Relaxed structures from a DFT study of a Si vacancy near the interface of pseudomorphic Si0.5Ge0.5 on Si(001)

They can include metastable forms and reference structures, such as a clean host or a free molecule. Learned potentials proposed many of the starting structures, and made any amorphous part.

A periodic cell (Ge120Si359), relaxed in HSE06:
479
Lattice="12.174 12.174 0 -12.174 12.174 0 0 0 33.1968" pbc="T T T"
Si -0.585 1.82 0.67
Ge -1.832 5.473 0.661
Ge 1.833 6.668 0.711
Si -6.714 7.969 0.682
Si 5.464 7.968 0.684
Ge -3.059 9.164 0.697
Ge 9.113 9.163 0.7
Ge 0.629 10.311 0.697
Si -7.908 11.574 0.722
Si 4.268 11.575 0.724
Ge -4.264 12.772 0.685
Ge 7.905 12.773 0.688
Si -0.582 13.994 0.669
Si -9.13 15.195 0.727
Si 3.042 15.197 0.726
Si -5.498 16.44 0.662
Si 6.665 16.443 0.662
Ge -1.83 17.645 0.661
Ge 1.83 18.843 0.71
Ge 0.625 22.485 0.696
Ge -6.104 6.113 2.049
Ge 6.075 6.11 2.047
Ge 0.023 0.023 2.109
Ge -1.18 3.63 2.097
Si 2.413 4.814 2.11
Ge -2.389 7.319 2.128
Si 1.228 8.496 2.122
Si -7.283 9.766 2.093
Si 4.893 9.766 2.094
Si -3.697 10.964 2.124
Si 8.475 10.964 2.125
Ge 0.025 12.196 2.109
Si -8.523 13.382 2.11
Si 3.651 13.384 2.109
Ge -4.925 14.628 2.106
Ge 7.243 14.631 2.105
Ge -1.178 15.802 2.096
Si 2.411 16.99 2.109
Ge -2.388 19.491 2.128
Si 1.227 20.67 2.122
Si 0.625 4.259 3.521
Ge 4.231 5.473 3.499
Ge -4.279 6.733 3.527
Si -0.537 7.879 3.519
Ge -9.119 9.152 3.509
Ge 3.057 9.151 3.509
Si -5.495 10.366 3.511
Si 6.679 10.366 3.511
Ge -1.858 11.558 3.51
Ge 10.314 11.56 3.509
Si -10.311 12.791 3.515
Si 1.863 12.791 3.515
Si -6.732 13.965 3.518
Si 5.439 13.967 3.519
Ge -3.048 15.217 3.523
Ge 9.121 15.221 3.522
Si 0.625 16.433 3.521
Ge 4.226 17.651 3.499
Ge -4.276 18.904 3.528
Si -0.537 20.053 3.52
Ge 1.222 2.429 4.947
Si 0.024 6.065 4.89
Si 3.647 7.305 4.902
Si -4.893 8.567 4.899
Si 7.283 8.566 4.896
Ge -1.181 9.7 4.909
Si -9.709 11.009 4.907
Si 2.467 11.007 4.906
Si -6.095 12.174 4.903
Si 6.077 12.174 4.9
Ge 1.222 14.604 4.947
Ge -7.311 15.791 4.949
Ge 4.857 15.795 4.947
Si 0.023 18.238 4.89
Si 3.643 19.481 4.903
Ge -1.183 21.876 4.907
Ge -3.684 4.877 4.971
Ge -2.451 13.388 4.997
Ge 9.719 13.39 4.995
Ge -3.678 17.048 4.97
Ge 1.844 6.66 6.317
Ge -6.704 7.904 6.296
Ge 5.473 7.904 6.294
Ge -3.054 9.09 6.328
Ge 0.646 10.423 6.339
Si -7.91 11.601 6.282
Si 4.265 11.6 6.28
Si -4.328 12.793 6.335
Si 7.842 12.794 6.333
Ge 1.841 18.834 6.319
Ge -3.056 21.265 6.326
Ge 0.642 22.598 6.339
Si -0.602 1.818 6.382
Si 3.035 3.057 6.373
Ge -1.781 5.479 6.353
Si -0.598 13.992 6.384
Si 3.034 15.232 6.374
Si -5.486 16.39 6.364
Si 6.678 16.396 6.365
Ge -1.779 17.652 6.355
Si -1.184 3.627 7.734
Ge 1.203 8.525 7.743
Ge -7.327 9.781 7.706
Ge 4.852 9.78 7.705
Ge -3.622 10.99 7.73
Ge 8.546 10.991 7.728
Si -4.907 14.588 7.732
Si 7.256 14.59 7.725
Si -1.18 15.801 7.738
Ge 1.196 20.699 7.742
Si 0.004 0.043 7.793
Si 2.464 4.85 7.757
Si -2.458 7.279 7.768
Si 0.011 12.217 7.793
Ge -8.518 13.391 7.756
Ge 3.657 13.391 7.752
Si 2.46 17.025 7.761
Ge -6.092 18.225 7.761
Ge 6.071 18.228 7.769
Si -2.458 19.454 7.764
Si -4.257 6.692 9.136
Si 10.377 11.549 9.15
Si -1.787 11.551 9.149
Ge -3.037 15.187 9.1
Ge 9.125 15.188 9.086
Si -4.253 18.868 9.135
Ge 0.629 4.238 9.17
Si 4.245 5.444 9.162
Ge -0.648 7.904 9.192
Ge -9.147 9.153 9.188
Ge 3.036 9.155 9.189
Ge -5.476 10.372 9.156
Ge 6.698 10.372 9.161
Si -10.359 12.796 9.172
Si 1.822 12.796 9.172
Si -6.688 14.044 9.159
Si 5.482 14.042 9.159
Ge 0.629 16.413 9.178
Si 4.233 17.619 9.176
Ge -0.654 20.079 9.193
Ge -3.664 4.866 10.531
Si -9.782 10.998 10.546
Si 2.407 11.002 10.549
Ge -3.657 17.048 10.534
Si 1.262 2.414 10.588
Si 0.039 6.079 10.576
Ge 3.665 7.267 10.593
Ge -4.864 8.5 10.573
Ge 7.314 8.5 10.578
Si -1.254 9.759 10.563
Ge -6.062 12.239 10.586
Ge 6.107 12.24 10.591
Ge -2.416 13.351 10.576
Ge 9.732 13.354 10.563
Si 1.274 14.588 10.591
Si -7.339 15.819 10.55
Si 4.829 15.813 10.555
Si 0.03 18.255 10.58
Ge 3.64 19.444 10.607
Si -1.268 21.93 10.566
Ge -0.577 1.8 11.988
Ge -1.803 5.492 11.956
Si 1.828 6.64 11.983
Si -6.689 7.883 11.978
Si 5.493 7.889 11.988
Si -3.049 9.194 11.961
Si 9.12 9.188 11.979
Ge 0.594 10.366 11.952
Ge -7.962 11.6 11.953
Ge 4.217 11.606 11.972
Si -4.232 12.795 12.021
Si 7.934 12.79 12.03
Ge -0.542 13.964 12.01
Si -9.122 15.223 11.969
Si 3.053 15.221 11.987
Ge -5.506 16.404 11.976
Ge 6.664 16.386 11.977
Ge -1.803 17.67 11.971
Si 1.794 18.825 12.005
Ge 0.573 22.54 11.954
Ge -7.295 9.726 13.349
Ge -1.22 3.652 13.423
Si 2.439 4.85 13.374
Ge 6.06 6.089 13.441
Ge -2.477 7.353 13.364
Ge 1.232 8.49 13.36
Ge 4.895 9.732 13.365
Si -3.606 10.985 13.368
Si 8.553 10.979 13.384
Si 0.029 12.135 13.441
Si 12.142 12.146 13.413
Si -8.533 13.426 13.354
Si 3.655 13.43 13.387
Si -4.839 14.597 13.387
Si 7.329 14.585 13.407
Ge -1.208 15.824 13.426
Si 2.428 17.027 13.38
Ge 6.056 18.252 13.422
Ge -2.491 19.523 13.395
Ge 1.17 20.674 13.394
Si 0.638 4.275 14.764
Si 4.215 5.448 14.814
Si -4.261 6.679 14.787
Ge -0.627 7.953 14.81
Ge 3.08 9.073 14.827
Ge -5.439 10.38 14.774
Ge 6.736 10.379 14.812
Si -1.805 11.556 14.773
Si 10.337 11.557 14.797
Ge -10.353 12.787 14.751
Ge 1.888 12.752 14.831
Ge -6.697 13.991 14.772
Ge 5.483 13.986 14.823
Si -3.071 15.236 14.789
Si 9.094 15.24 14.8
Si 0.639 16.449 14.783
Si 4.209 17.628 14.805
Si -4.268 18.856 14.834
Ge 3.051 21.251 14.807
Ge -0.697 20.161 14.893
Ge 1.221 2.468 16.194
Si -3.651 4.888 16.161
Ge 0.011 6.069 16.194
Si 3.654 7.241 16.225
Ge -4.849 8.502 16.199
Si -1.207 9.791 16.202
Ge -9.756 10.947 16.215
Si -6.099 12.171 16.202
Ge -2.446 13.391 16.171
Ge 9.724 13.399 16.191
Ge 1.233 14.637 16.216
Si -7.317 15.822 16.171
Si 4.867 15.851 16.189
Si -3.661 17.034 16.177
Ge -0.001 18.248 16.216
Si 3.651 19.424 16.209
Ge 7.303 8.507 16.262
Ge 2.561 10.906 16.334
Si 6.099 12.163 16.268
Si -1.348 22.005 16.32
Si -5.485 16.385 17.518
Si 6.693 16.503 17.52
Si -0.615 1.846 17.583
Si -1.849 5.466 17.562
Si 1.843 6.685 17.591
Si 5.455 7.846 17.621
Si -6.721 7.911 17.57
Si -3.002 9.144 17.577
Si 0.609 10.352 17.596
Si -7.901 11.569 17.582
Si -4.284 12.756 17.568
Si 7.886 12.823 17.624
Si -0.619 14.016 17.59
Si -9.099 15.222 17.576
Si 3.102 15.201 17.592
Si -1.875 17.66 17.577
Si 1.846 18.862 17.598
Si 0.55 22.532 17.596
Si 8.984 9.272 17.79
Si 4.462 11.439 17.795
Si -1.226 3.664 18.935
Si 2.44 4.857 18.939
Si -6.083 6.111 18.927
Si -2.411 7.307 18.921
Si 1.235 8.515 18.928
Si -7.314 9.738 18.929
Si -3.65 10.95 18.932
Si 0.009 12.188 18.939
Si 12.147 12.195 18.935
Si -8.524 13.39 18.932
Si -4.88 14.587 18.911
Si 7.305 14.704 18.888
Si -1.241 15.842 18.939
Si 2.456 17.025 18.944
Si -6.096 18.168 18.899
Si -2.478 19.508 18.94
Si 1.196 20.695 18.932
Si 3.718 13.361 18.953
Si 5.13 9.526 19.246
Si 8.257 11.162 19.256
Si -3.047 3.069 20.289
Si 0.606 4.26 20.287
Si 4.258 5.451 20.297
Si -4.249 6.714 20.278
Si -0.589 7.906 20.292
Si 3.068 9.085 20.306
Si -5.48 10.339 20.285
Si -1.824 11.575 20.288
Si 10.314 11.626 20.311
Si -10.362 12.786 20.288
Si 1.857 12.777 20.282
Si -6.699 13.992 20.288
Si 5.542 14.027 20.271
Si -3.067 15.22 20.281
Si 0.607 16.434 20.282
Si 4.279 17.65 20.291
Si -4.316 18.854 20.256
Si -0.635 20.089 20.286
Si 3.028 21.308 20.283
Si 6.992 8.598 21.318
Si 6.401 12.101 21.328
Si 1.231 2.444 21.646
Si -3.653 4.891 21.643
Si -4.859 8.527 21.648
Si -1.195 9.746 21.636
Si 2.493 10.944 21.622
Si -9.766 10.954 21.642
Si -6.095 12.164 21.641
Si -2.445 13.397 21.644
Si 1.225 14.603 21.633
Si -3.676 17.049 21.639
Si -0.006 18.264 21.637
Si 3.654 19.481 21.639
Si -1.279 21.93 21.616
Si -0.013 6.076 21.651
Si 3.596 7.252 21.668
Si 9.788 13.453 21.675
Si -7.302 15.81 21.654
Si 4.893 15.828 21.651
Si 8.929 9.182 22.792
Si 4.461 11.52 22.794
Si -0.573 1.859 23.026
Si -1.834 5.482 23.009
Si 1.79 6.667 23.026
Si -6.693 7.919 22.998
Si 5.444 7.891 22.95
Si -3.025 9.137 23
Si 0.645 10.355 22.986
Si -7.93 11.561 22.996
Si -4.267 12.775 23
Si 7.945 12.809 22.96
Si -0.609 14.007 22.989
Si -9.126 15.215 23.009
Si 3.06 15.207 22.982
Si -5.48 16.423 23.004
Si 6.703 16.455 23.005
Si -1.846 17.665 22.98
Si 1.825 18.867 22.992
Si 0.564 22.519 22.987
Si 3.748 13.337 24.237
Si -2.533 19.536 24.237
Si 6.084 6.085 24.334
Si 4.891 9.742 24.29
Si 8.499 10.956 24.295
Si 0.014 12.177 24.341
Si 7.308 14.618 24.337
Si -1.225 15.838 24.344
Si 2.441 17.036 24.344
Si 1.197 20.698 24.34
Si -1.21 3.67 24.377
Si 2.427 4.856 24.375
Si -6.087 6.1 24.363
Si -2.43 7.312 24.363
Si 1.217 8.525 24.355
Si -7.311 9.741 24.354
Si -3.646 10.956 24.358
Si 12.168 12.175 24.356
Si -8.527 13.385 24.36
Si -4.87 14.599 24.36
Si 1.89 12.769 25.638
Si -0.677 20.108 25.642
Si 0.608 4.267 25.74
Si 4.261 5.484 25.705
Si -4.257 6.699 25.72
Si -0.606 7.922 25.722
Si 3.062 9.148 25.675
Si -5.48 10.346 25.712
Si 6.694 10.346 25.68
Si -1.814 11.568 25.71
Si 10.326 11.551 25.682
Si -10.354 12.781 25.716
Si -6.699 13.997 25.715
Si 5.488 13.992 25.683
Si -3.041 15.216 25.71
Si 9.132 15.211 25.709
Si 0.607 16.44 25.697
Si 4.259 17.651 25.709
Si -4.271 18.879 25.686
Si 3.028 21.305 25.703
Si 3.657 7.32 27.049
Si 2.446 10.962 27.043
Si 6.088 12.168 27.049
Si 1.251 14.599 27.021
Si -0.036 18.281 27.025
Si 1.214 2.432 27.08
Si -3.652 4.864 27.071
Si 0.003 6.099 27.086
Si -4.874 8.523 27.075
Si 7.301 8.527 27.052
Si -1.219 9.746 27.078
Si -9.741 10.956 27.068
Si -6.086 12.172 27.071
Si -2.426 13.392 27.07
Si 9.73 13.377 27.059
Si -7.303 15.829 27.066
Si 4.873 15.816 27.053
Si -3.655 17.05 27.054
Si 3.639 19.479 27.06
Si -1.232 21.913 27.053
Si -0.615 1.816 28.426
Si 3.046 3.049 28.43
Si -1.827 5.477 28.434
Si 1.837 6.714 28.428
Si -6.707 7.906 28.421
Si 5.478 7.913 28.415
Si -3.049 9.135 28.436
Si 9.121 9.132 28.422
Si 0.622 10.359 28.415
Si -7.915 11.565 28.428
Si 4.263 11.568 28.413
Si -4.259 12.783 28.427
Si 7.904 12.777 28.421
Si -0.577 13.995 28.402
Si 3.048 15.219 28.414
Si -5.476 16.435 28.424
Si 6.694 16.424 28.425
Si -1.831 17.653 28.417
Si 1.798 18.883 28.403
Si 0.601 22.523 28.415
Si -1.217 3.645 29.788
Si 2.443 4.881 29.785
Si 6.08 6.086 29.781
Si -2.446 7.303 29.791
Si 1.224 8.54 29.785
Si -7.308 9.733 29.778
Si 4.869 9.738 29.77
Si -3.655 10.964 29.795
Si 8.516 10.959 29.787
Si -12.167 12.172 29.787
Si 0.02 12.18 29.782
Si -8.522 13.393 29.787
Si 3.652 13.393 29.777
Si -4.871 14.606 29.789
Si 7.298 14.598 29.791
Si -1.201 15.821 29.767
Si 2.426 17.053 29.764
Si 6.075 18.252 29.78
Si -2.446 19.477 29.78
Si 1.21 20.706 29.78
Si 0.621 4.255 31.141
Si -4.281 6.694 31.146
Si -0.611 7.921 31.132
Si -9.131 9.133 31.143
Si 3.054 9.138 31.147
Si -5.492 10.349 31.143
Si 6.682 10.349 31.14
Si -1.812 11.576 31.134
Si 10.352 11.571 31.138
Si -3.032 15.209 31.133
Si 9.128 15.209 31.145
Si 0.62 16.429 31.137
Si 4.248 17.655 31.147
Si -4.275 18.87 31.144
Si -0.618 20.092 31.132
Si 4.263 5.482 31.16
Si -10.339 12.779 31.158
Si 1.842 12.781 31.158
Si -6.705 14.004 31.155
Si 5.463 14.002 31.153
Si 1.237 2.436 32.521
Si -3.693 4.853 32.492
Si 0.006 6.091 32.473
Si 3.67 7.321 32.512
Si -4.899 8.523 32.503
Si 7.277 8.523 32.501
Si -1.217 9.748 32.486
Si -9.702 10.958 32.518
Si 2.477 10.96 32.52
Si -6.119 12.166 32.505
Si 6.054 12.165 32.504
Si -2.403 13.397 32.505
Si 9.766 13.394 32.509
Si 1.238 14.61 32.518
Si -7.327 15.822 32.528
Si 4.838 15.824 32.521
Si -3.684 17.026 32.486
Si 0.005 18.264 32.471
Si 3.665 19.493 32.508
Si -1.221 21.919 32.488

A periodic cell (Ge120Si359, charge -1, net moment 1 μB), relaxed in HSE06:
479
Lattice="12.174 12.174 0 -12.174 12.174 0 0 0 33.1968" pbc="T T T"
Si -0.58 1.823 0.671
Ge -1.826 5.475 0.663
Ge 1.837 6.671 0.713
Si -6.708 7.97 0.685
Si 5.467 7.97 0.685
Ge -3.055 9.165 0.699
Ge 9.119 9.166 0.699
Ge 0.632 10.312 0.697
Si -7.903 11.577 0.723
Si 4.271 11.575 0.725
Ge -4.262 12.773 0.687
Ge 7.911 12.773 0.688
Si -0.579 13.994 0.671
Si -9.126 15.198 0.728
Si 3.046 15.196 0.73
Si -5.497 16.442 0.666
Si 6.674 16.443 0.668
Ge -1.827 17.647 0.663
Ge 1.836 18.845 0.713
Ge 0.632 22.489 0.695
Ge 6.073 6.112 2.05
Ge 0.025 0.024 2.11
Ge -1.179 3.63 2.099
Si 2.412 4.816 2.111
Ge -6.102 6.113 2.051
Ge -2.388 7.319 2.13
Si 1.228 8.496 2.124
Si -7.281 9.767 2.094
Si 4.893 9.765 2.096
Si -3.697 10.964 2.126
Si 8.477 10.964 2.126
Ge 0.025 12.196 2.111
Si -8.522 13.384 2.11
Si 3.651 13.381 2.112
Ge -4.927 14.629 2.107
Ge 7.246 14.629 2.108
Ge -1.177 15.803 2.098
Si 2.412 16.99 2.111
Ge -2.387 19.493 2.128
Si 1.228 20.673 2.122
Si 0.625 4.259 3.522
Ge 4.227 5.475 3.501
Ge -4.28 6.733 3.53
Si -0.537 7.879 3.521
Ge -9.118 9.153 3.51
Ge 3.056 9.151 3.512
Si -5.496 10.367 3.513
Si 6.679 10.366 3.512
Ge -1.859 11.558 3.511
Ge 10.315 11.559 3.509
Si -10.311 12.792 3.516
Si 1.862 12.789 3.518
Si -6.734 13.966 3.519
Si 5.44 13.966 3.52
Ge -3.049 15.219 3.523
Ge 9.122 15.219 3.525
Si 0.625 16.433 3.522
Ge 4.227 17.651 3.502
Ge -4.278 18.907 3.528
Si -0.537 20.055 3.519
Ge 1.217 2.428 4.949
Si 0.02 6.063 4.892
Si 3.641 7.304 4.906
Si -4.898 8.566 4.9
Si 7.279 8.566 4.898
Ge -1.185 9.7 4.91
Si -9.713 11.008 4.908
Si 2.462 11.004 4.911
Si -6.102 12.173 4.903
Si 6.074 12.172 4.902
Ge 1.219 14.603 4.948
Ge -7.32 15.791 4.949
Ge 4.856 15.793 4.948
Si 0.021 18.24 4.89
Si 3.641 19.481 4.904
Ge -1.186 21.875 4.909
Ge -3.687 4.875 4.973
Ge -2.456 13.387 4.997
Ge 9.716 13.386 4.997
Ge -3.684 17.049 4.969
Ge 1.837 6.656 6.322
Ge -6.71 7.906 6.3
Ge 5.468 7.904 6.296
Ge -3.06 9.089 6.327
Ge 0.639 10.417 6.345
Si -7.917 11.6 6.285
Si 4.261 11.598 6.282
Si -4.336 12.793 6.332
Si 7.838 12.792 6.334
Ge 1.838 18.837 6.32
Ge -3.06 21.266 6.328
Ge 0.638 22.597 6.341
Si -0.606 1.814 6.383
Si 3.027 3.054 6.377
Ge -1.785 5.475 6.355
Si -0.604 13.991 6.383
Si 3.031 15.232 6.374
Si -5.497 16.394 6.36
Si 6.675 16.394 6.367
Ge -1.784 17.655 6.353
Si -1.192 3.621 7.735
Ge -7.339 9.78 7.712
Ge 4.844 9.779 7.708
Ge -3.635 10.989 7.727
Ge 8.54 10.989 7.732
Si -4.924 14.589 7.723
Si 7.252 14.587 7.726
Si -1.189 15.802 7.733
Ge 1.189 20.7 7.747
Si -0.005 0.039 7.796
Si 2.452 4.845 7.763
Si -2.466 7.276 7.766
Ge 1.19 8.516 7.752
Si 0.001 12.214 7.792
Ge -8.532 13.387 7.76
Ge 3.651 13.39 7.753
Si 2.456 17.025 7.758
Ge -6.101 18.225 7.762
Ge 6.066 18.227 7.769
Si -2.465 19.454 7.766
Si -4.262 6.691 9.135
Si -1.802 11.547 9.144
Ge -3.056 15.193 9.085
Ge 9.119 15.183 9.091
Si -4.263 18.87 9.135
Ge 0.616 4.226 9.177
Si 4.235 5.441 9.163
Ge -0.663 7.888 9.201
Ge -9.159 9.157 9.199
Ge 3.026 9.151 9.19
Ge -5.486 10.37 9.157
Ge 6.69 10.371 9.164
Si 10.369 11.548 9.155
Si -10.373 12.79 9.181
Si 1.812 12.795 9.17
Si -6.701 14.041 9.156
Si 5.477 14.04 9.158
Ge 0.621 16.416 9.168
Si 4.227 17.622 9.175
Ge -0.663 20.082 9.196
Ge -3.669 4.865 10.53
Si 2.396 11 10.546
Si -7.354 15.813 10.548
Ge -3.668 17.048 10.53
Si 1.241 2.401 10.601
Si 0.014 6.055 10.59
Ge 3.651 7.261 10.597
Ge -4.875 8.497 10.572
Ge 7.304 8.499 10.581
Si -1.272 9.752 10.558
Si -9.803 10.997 10.565
Ge -6.081 12.237 10.586
Ge 6.1 12.24 10.594
Ge -2.449 13.356 10.554
Ge 9.722 13.35 10.573
Si 1.259 14.591 10.58
Si 4.826 15.814 10.55
Si 0.023 18.254 10.576
Ge 3.629 19.443 10.611
Si -1.28 21.93 10.574
Ge 0.573 10.364 11.94
Ge -0.596 1.786 12.014
Si 3.037 3.041 11.969
Ge -1.823 5.457 11.988
Si 1.808 6.627 11.977
Si -6.698 7.883 11.98
Si 5.481 7.886 11.988
Si -3.061 9.182 11.964
Si 9.107 9.191 11.986
Ge -7.977 11.603 11.963
Ge 4.207 11.603 11.969
Si -4.249 12.79 12.017
Si 7.925 12.787 12.039
Ge -0.583 13.982 11.973
Si 3.043 15.225 11.969
Ge -5.519 16.397 11.968
Ge 6.662 16.388 11.973
Ge -1.813 17.676 11.964
Si 1.781 18.828 12.009
Ge 0.55 22.541 11.979
Ge 1.207 8.481 13.341
Si 2.414 4.835 13.371
Ge 6.049 6.079 13.432
Ge -2.492 7.338 13.37
Ge -7.309 9.724 13.352
Ge 4.891 9.733 13.367
Si -3.626 10.977 13.364
Si 8.54 10.978 13.399
Si -0.03 12.154 13.387
Si -8.548 13.428 13.368
Si 3.641 13.438 13.365
Si -4.853 14.593 13.384
Si 7.326 14.592 13.406
Ge -1.225 15.829 13.416
Si 2.423 17.025 13.37
Ge 6.047 18.25 13.421
Ge -2.493 19.523 13.392
Ge 1.147 20.668 13.41
Ge -1.26 3.609 13.48
Si 12.104 12.135 13.456
Ge 1.812 12.798 14.741
Si 0.62 4.262 14.778
Si 4.195 5.44 14.795
Si -4.272 6.657 14.797
Ge -0.641 7.944 14.809
Ge 3.051 9.074 14.794
Ge -5.452 10.373 14.777
Ge 6.726 10.382 14.828
Si -1.827 11.555 14.762
Ge -10.37 12.784 14.763
Ge -6.707 14 14.784
Ge 5.476 14.003 14.794
Si -3.086 15.235 14.783
Si 0.628 16.455 14.766
Si 4.2 17.628 14.802
Si -4.274 18.846 14.815
Ge 3.038 21.25 14.81
Si 10.297 11.539 14.858
Si 9.058 15.16 14.884
Ge -0.722 20.171 14.919
Ge 1.184 2.453 16.215
Si -3.669 4.861 16.179
Ge 0.002 6.067 16.203
Si 3.637 7.237 16.188
Ge -4.864 8.488 16.2
Ge 7.341 8.496 16.249
Si -1.238 9.785 16.193
Ge -9.772 10.941 16.223
Ge 2.419 10.953 16.191
Si -6.108 12.171 16.204
Si 6.09 12.202 16.247
Ge -2.459 13.39 16.164
Ge 1.213 14.647 16.197
Si -7.326 15.839 16.184
Si 4.858 15.852 16.18
Si -3.666 17.033 16.171
Ge -0.002 18.245 16.204
Si 3.645 19.423 16.207
Ge 9.585 13.282 16.348
Si -1.413 21.978 16.385
Si 5.44 7.881 17.539
Si 4.266 11.572 17.549
Si -5.493 16.442 17.538
Si 6.681 16.46 17.539
Si -0.662 1.811 17.602
Si -1.859 5.454 17.567
Si 1.844 6.694 17.584
Si -6.726 7.896 17.574
Si -3.021 9.14 17.575
Si 0.577 10.352 17.571
Si -7.909 11.566 17.585
Si -4.296 12.771 17.569
Si -0.623 14.001 17.579
Si -9.115 15.224 17.579
Si 3.076 15.232 17.576
Si -1.855 17.614 17.562
Si 1.839 18.872 17.593
Si 0.53 22.523 17.599
Si 8.933 9.241 17.907
Si 7.752 12.574 17.881
Si -1.238 3.65 18.943
Si 2.448 4.87 18.939
Si -6.079 6.092 18.929
Si -2.4 7.309 18.918
Si 1.28 8.548 18.917
Si -7.309 9.734 18.928
Si 5.014 9.778 18.859
Si -3.656 10.957 18.928
Si 0 12.18 18.929
Si -8.515 13.396 18.933
Si 3.675 13.398 18.922
Si -4.879 14.617 18.909
Si 7.271 14.632 18.899
Si -1.229 15.817 18.935
Si 2.45 17.045 18.939
Si -6.076 18.262 18.917
Si -2.435 19.451 18.908
Si 1.203 20.699 18.934
Si 12.155 12.179 18.955
Si 7.178 10.502 19.699
Si 3.156 9.174 20.244
Si 0.609 4.264 20.279
Si 4.28 5.482 20.283
Si -4.239 6.706 20.276
Si -0.558 7.92 20.273
Si -9.137 9.137 20.285
Si -5.477 10.34 20.285
Si -1.826 11.571 20.283
Si 10.339 11.56 20.302
Si -10.346 12.789 20.291
Si 1.842 12.789 20.27
Si -6.689 14.008 20.287
Si 5.488 14.027 20.291
Si -3.055 15.214 20.284
Si 9.101 15.218 20.277
Si 0.612 16.432 20.281
Si 4.275 17.657 20.296
Si -4.242 18.861 20.28
Si -0.616 20.063 20.281
Si 7.387 8.672 21.422
Si 6.243 12.103 21.418
Si 1.224 2.443 21.64
Si -3.641 4.877 21.638
Si 0.028 6.096 21.639
Si 3.698 7.336 21.614
Si -4.854 8.522 21.643
Si -1.193 9.742 21.629
Si -9.731 10.964 21.644
Si 2.487 10.966 21.614
Si -6.079 12.176 21.637
Si -2.435 13.393 21.643
Si 9.739 13.395 21.63
Si 1.228 14.608 21.635
Si -7.292 15.834 21.646
Si -3.651 17.041 21.642
Si 0.011 18.255 21.645
Si 3.659 19.486 21.642
Si -1.208 21.907 21.628
Si 4.874 15.835 21.656
Si 5.576 7.995 22.875
Si 4.387 11.561 22.873
Si -0.602 1.832 22.988
Si 3.053 3.053 22.996
Si -1.808 5.487 22.992
Si 1.866 6.717 22.978
Si -6.684 7.917 22.999
Si -3.021 9.134 22.994
Si 9.129 9.13 22.952
Si 0.647 10.356 22.973
Si -7.903 11.572 22.998
Si -4.256 12.783 23.001
Si 7.91 12.774 22.953
Si -0.6 14.003 22.992
Si 3.051 15.221 22.999
Si -5.467 16.441 23.003
Si 6.709 16.443 23
Si -1.82 17.649 22.996
Si 1.837 18.868 23.001
Si 0.617 22.523 22.992
Si 0.003 0.004 24.346
Si 2.457 4.889 24.344
Si 6.123 6.149 24.29
Si 1.239 8.532 24.341
Si 4.912 9.755 24.292
Si 8.535 10.958 24.321
Si 0.025 12.174 24.34
Si 3.718 13.367 24.286
Si 7.321 14.6 24.332
Si -2.43 19.49 24.334
Si -1.201 3.661 24.351
Si -6.076 6.092 24.36
Si -2.418 7.309 24.355
Si -7.291 9.744 24.354
Si -3.636 10.958 24.355
Si -8.514 13.399 24.353
Si -4.861 14.613 24.359
Si -1.207 15.827 24.355
Si 2.445 17.043 24.36
Si 1.228 20.699 24.354
Si -3.031 3.041 25.7
Si 0.628 4.278 25.705
Si 4.299 5.514 25.672
Si -4.246 6.699 25.715
Si -0.588 7.923 25.707
Si -9.119 9.135 25.71
Si 3.083 9.146 25.67
Si -5.465 10.35 25.713
Si 6.714 10.352 25.687
Si -1.804 11.569 25.707
Si 10.349 11.566 25.7
Si -10.343 12.79 25.705
Si 1.877 12.78 25.667
Si -6.687 14.006 25.712
Si 5.498 14.001 25.694
Si -3.031 15.217 25.715
Si 0.618 16.44 25.715
Si 4.272 17.653 25.716
Si -4.245 18.878 25.699
Si -0.606 20.093 25.704
Si 3.67 7.321 27.044
Si 2.461 10.961 27.042
Si 1.249 14.603 27.046
Si -7.284 15.852 27.047
Si 1.231 2.449 27.063
Si -3.641 4.864 27.067
Si 0.014 6.098 27.07
Si -4.859 8.523 27.073
Si 7.316 8.529 27.057
Si -1.203 9.744 27.071
Si -9.73 10.964 27.063
Si -6.077 12.178 27.069
Si 6.102 12.174 27.053
Si -2.418 13.391 27.072
Si 9.751 13.393 27.066
Si 4.885 15.821 27.063
Si -3.644 17.048 27.065
Si 0.004 18.269 27.07
Si 3.659 19.481 27.069
Si -1.212 21.919 27.067
Si -0.594 1.833 28.424
Si 3.063 3.063 28.413
Si -1.815 5.48 28.427
Si 1.847 6.712 28.418
Si -6.689 7.909 28.426
Si 5.489 7.914 28.415
Si -3.034 9.136 28.432
Si 9.134 9.136 28.428
Si 0.635 10.358 28.412
Si -7.906 11.571 28.425
Si 4.276 11.57 28.416
Si -4.252 12.784 28.428
Si 7.919 12.785 28.423
Si -0.579 13.999 28.416
Si 3.059 15.22 28.424
Si -5.467 16.436 28.428
Si 6.707 16.429 28.429
Si -1.82 17.655 28.429
Si 1.832 18.878 28.431
Si 0.618 22.531 28.422
Si -1.205 3.654 29.789
Si 2.451 4.884 29.781
Si 6.088 6.088 29.782
Si -2.435 7.304 29.787
Si 1.233 8.537 29.78
Si -7.299 9.738 29.777
Si 4.878 9.738 29.771
Si -3.646 10.963 29.793
Si 8.527 10.964 29.789
Si -12.153 12.184 29.786
Si 0.028 12.178 29.783
Si -8.512 13.405 29.777
Si 3.662 13.392 29.782
Si -4.865 14.606 29.792
Si 7.308 14.602 29.794
Si -1.199 15.823 29.781
Si 2.448 17.049 29.785
Si 6.088 18.255 29.786
Si -2.438 19.48 29.787
Si 1.224 20.71 29.786
Si -3.035 3.039 31.146
Si 0.631 4.26 31.142
Si -4.268 6.697 31.148
Si -0.602 7.922 31.13
Si -9.119 9.137 31.147
Si 3.06 9.138 31.145
Si -5.483 10.351 31.143
Si 6.691 10.352 31.141
Si -1.806 11.575 31.135
Si 10.364 11.578 31.137
Si -3.03 15.211 31.141
Si 0.628 16.429 31.145
Si -4.269 18.872 31.148
Si -0.608 20.096 31.135
Si 4.269 5.484 31.159
Si -10.326 12.788 31.155
Si 1.848 12.781 31.16
Si -6.7 14.006 31.155
Si 5.473 14.003 31.157
Si 4.266 17.654 31.16
Si 1.243 2.44 32.521
Si -3.685 4.855 32.495
Si 0.012 6.094 32.474
Si 3.675 7.322 32.512
Si -4.892 8.524 32.503
Si 7.281 8.525 32.503
Si -1.212 9.748 32.486
Si -9.694 10.964 32.517
Si 2.481 10.959 32.52
Si -6.114 12.167 32.505
Si 6.059 12.165 32.506
Si -2.399 13.396 32.507
Si 9.773 13.397 32.509
Si 1.243 14.609 32.523
Si -7.324 15.824 32.528
Si 4.849 15.821 32.53
Si -3.683 17.028 32.491
Si 0.011 18.266 32.474
Si 3.673 19.495 32.512
Si -1.214 21.924 32.487
